Relaxed surfaces of Sc4Bi3Te (Cmmm)

Miller indices refer to the conventional cell with roughly a = 8.5 Å, b = 12.0 Å, c = 4.2 Å. A slab's termination, or an adsorbate's site, needn't be the most stable one. Unless it was free, the lattice is the bulk crystal's, which may come from another functional.

A (010) slab (6 Bi, 8 Sc and 2 Te atoms), relaxed in RPBE with the first 8 atoms held:
16
Lattice="4.2835 0 0 0 8.5723 0 0 0 24.0034" pbc="T T F"
Te 2.142 0 10.491
Sc 0 2.157 10.491
Bi 2.142 4.286 10.491
Sc 0 6.415 10.491
Sc 2.142 0 13.532
Bi 0 2.143 13.522
Sc 2.142 4.286 13.513
Bi 0 6.429 13.522
Bi 0 2.132 7.289
Bi 0 6.44 7.289
Sc 2.142 0 7.632
Sc 2.142 4.286 7.604
Sc 0 2.089 16.382
Sc 0 6.483 16.382
Te 2.142 4.286 16.678
Bi 2.142 0 16.817

A (010) slab (6 Bi, 8 Sc and 2 Te atoms), relaxed in RPBE with the first 8 atoms held:
16
Lattice="4.2835 0 0 0 8.5723 0 0 0 24.0034" pbc="T T F"
Bi 0 2.132 6.039
Bi 0 6.44 6.039
Sc 2.142 0 6.382
Sc 2.142 4.286 6.354
Te 2.142 0 9.241
Sc 0 2.157 9.241
Bi 2.142 4.286 9.241
Sc 0 6.415 9.241
Bi 0 2.141 12.196
Bi 0 6.432 12.196
Sc 2.142 4.286 12.342
Sc 2.142 0 12.409
Sc 0 2.085 15.069
Sc 0 6.487 15.069
Te 2.142 4.286 15.428
Bi 2.142 0 15.598

A (010) slab with N added as an adsorbate (12 Bi, 1 N, 16 Sc and 4 Te atoms), relaxed in RPBE with the first 16 atoms held:
33
Lattice="8.5669 0 0 0 8.5723 0 0 0 24.0034" pbc="T T F"
Bi 0 2.132 6.039
Bi 4.283 2.132 6.039
Bi 0 6.44 6.039
Bi 4.283 6.44 6.039
Sc 2.142 0 6.382
Sc 6.425 0 6.382
Sc 2.142 4.286 6.354
Sc 6.425 4.286 6.354
Te 2.142 0 9.241
Te 6.425 0 9.241
Sc 0 2.157 9.241
Sc 4.283 2.157 9.241
Bi 2.142 4.286 9.241
Bi 6.425 4.286 9.241
Sc 0 6.415 9.241
Sc 4.283 6.415 9.241
Bi 4.302 2.131 12.165
Bi 8.548 2.131 12.165
Sc 2.142 4.268 12.296
Sc 6.425 4.309 12.323
Bi 0.021 6.437 12.275
Bi 4.262 6.437 12.275
Sc 2.142 0.026 12.39
Sc 6.425 8.543 12.389
Sc 4.624 2.069 15.02
Sc 8.226 2.069 15.02
Te 2.142 3.876 15.269
Sc 0.394 6.431 15.263
Sc 3.889 6.431 15.263
Te 6.425 4.357 15.449
Bi 6.425 8.358 15.61
Bi 2.142 0.552 15.709
N 2.142 6.87 16.03

A (010) slab with N added as an adsorbate (12 Bi, 1 N, 16 Sc and 4 Te atoms), relaxed in RPBE with the first 16 atoms held:
33
Lattice="8.5669 0 0 0 8.5723 0 0 0 24.0034" pbc="T T F"
Bi 0 2.132 6.039
Bi 4.283 2.132 6.039
Bi 0 6.44 6.039
Bi 4.283 6.44 6.039
Sc 2.142 0 6.382
Sc 6.425 0 6.382
Sc 2.142 4.286 6.354
Sc 6.425 4.286 6.354
Te 2.142 0 9.241
Te 6.425 0 9.241
Sc 0 2.157 9.241
Sc 4.283 2.157 9.241
Bi 2.142 4.286 9.241
Bi 6.425 4.286 9.241
Sc 0 6.415 9.241
Sc 4.283 6.415 9.241
Bi 0 2.121 12.245
Bi 4.283 2.151 12.168
Bi 0 6.448 12.245
Bi 4.283 6.418 12.168
Sc 2.12 4.285 12.322
Sc 6.447 4.285 12.322
Sc 2.162 8.571 12.426
Sc 6.405 8.571 12.426
Sc 4.283 2.424 15.02
Sc 4.283 6.143 15.02
Sc 0 1.768 15.214
Sc 0 6.8 15.215
Te 2.028 4.284 15.449
Te 6.538 4.284 15.449
Bi 2.601 8.57 15.635
Bi 5.966 8.57 15.635
N 0 8.57 16.008

A (010) slab (12 Bi, 16 Sc and 4 Te atoms), relaxed in RPBE with the first 16 atoms held:
32
Lattice="8.5669 0 0 0 8.5723 0 0 0 24.0034" pbc="T T F"
Bi 0 2.132 6.039
Bi 4.283 2.132 6.039
Bi 0 6.44 6.039
Bi 4.283 6.44 6.039
Sc 2.142 0 6.382
Sc 6.425 0 6.382
Sc 2.142 4.286 6.354
Sc 6.425 4.286 6.354
Te 2.142 0 9.241
Te 6.425 0 9.241
Sc 0 2.157 9.241
Sc 4.283 2.157 9.241
Bi 2.142 4.286 9.241
Bi 6.425 4.286 9.241
Sc 0 6.415 9.241
Sc 4.283 6.415 9.241
Bi 0.012 2.131 12.193
Bi 4.272 2.131 12.193
Bi 4.295 6.423 12.194
Bi 8.555 6.423 12.194
Sc 2.142 4.292 12.34
Sc 6.425 4.262 12.34
Sc 6.425 0.005 12.417
Sc 2.142 8.55 12.415
Sc 4.293 2.067 15.065
Sc 8.557 2.067 15.065
Sc 0.01 6.477 15.067
Sc 4.273 6.477 15.067
Te 2.142 4.273 15.423
Te 6.425 4.27 15.422
Bi 2.142 8.564 15.6
Bi 6.425 8.554 15.601

A (201) slab with N added as an adsorbate (9 Bi, 1 N, 12 Sc and 3 Te atoms), relaxed in RPBE with the first 16 atoms held:
25
Lattice="8.5717 0 0 -0.0043 8.5717 0 0 0 20.98" pbc="T T F"
Bi 5.363 1.067 6.011
Bi 1.064 5.364 6.011
Bi 5.358 5.361 5.985
Te 1.065 1.065 6.161
Sc 3.233 3.235 6.371
Sc 7.478 3.238 6.365
Sc 3.234 7.48 6.365
Sc 7.471 7.475 6.398
Sc 5.353 1.077 9.24
Bi 3.213 3.215 9.24
Bi 7.499 3.215 9.24
Sc 1.074 5.354 9.24
Sc 5.351 5.354 9.206
Bi 3.211 7.501 9.24
Te 7.497 7.501 9.24
Sc 1.076 1.076 9.273
Sc 7.555 3.55 12.098
Sc 7.536 7.174 12.065
Sc 3.242 2.805 12.234
Sc 3.27 7.877 12.24
Bi 5.804 1.068 12.338
Te 5.26 5.356 12.333
Bi 0.582 1.064 12.535
Bi 1.286 5.372 12.48
N 2.89 1.053 13.017

A (201) slab with N added as an adsorbate (9 Bi, 1 N, 12 Sc and 3 Te atoms), relaxed in RPBE with the first 16 atoms held:
25
Lattice="8.5717 0 0 -0.0043 8.5717 0 0 0 20.98" pbc="T T F"
Bi 5.363 1.067 6.011
Bi 1.064 5.364 6.011
Bi 5.358 5.361 5.985
Te 1.065 1.065 6.161
Sc 3.233 3.235 6.371
Sc 7.478 3.238 6.365
Sc 3.234 7.48 6.365
Sc 7.471 7.475 6.398
Sc 5.353 1.077 9.24
Bi 3.213 3.215 9.24
Bi 7.499 3.215 9.24
Sc 1.074 5.354 9.24
Sc 5.351 5.354 9.206
Bi 3.211 7.501 9.24
Te 7.497 7.501 9.24
Sc 1.076 1.076 9.273
Sc 2.877 7.495 12.113
Sc 7.848 7.527 12.082
Sc 3.575 3.141 12.203
Sc 7.165 3.116 12.211
Bi 5.366 0.635 12.365
Te 5.376 5.821 12.355
Bi 1.086 1.215 12.506
Bi 1.057 5.148 12.45
N 5.372 3.681 12.878

A (201) slab (9 Bi, 12 Sc and 3 Te atoms), relaxed in RPBE with the first 16 atoms held:
24
Lattice="8.5717 0 0 -0.0043 8.5717 0 0 0 20.98" pbc="T T F"
Bi 5.363 1.067 6.011
Bi 1.064 5.364 6.011
Bi 5.358 5.361 5.985
Te 1.065 1.065 6.161
Sc 3.233 3.235 6.371
Sc 7.478 3.238 6.365
Sc 3.234 7.48 6.365
Sc 7.471 7.475 6.398
Sc 5.353 1.077 9.24
Bi 3.213 3.215 9.24
Bi 7.499 3.215 9.24
Sc 1.074 5.354 9.24
Sc 5.351 5.354 9.206
Bi 3.211 7.501 9.24
Te 7.497 7.501 9.24
Sc 1.076 1.076 9.273
Sc 3.195 3.195 12.112
Sc 7.52 3.19 12.114
Sc 3.19 7.519 12.117
Sc 7.526 7.529 12.085
Te 5.364 5.364 12.31
Bi 1.072 1.069 12.488
Bi 5.362 1.065 12.47
Bi 1.06 5.362 12.468
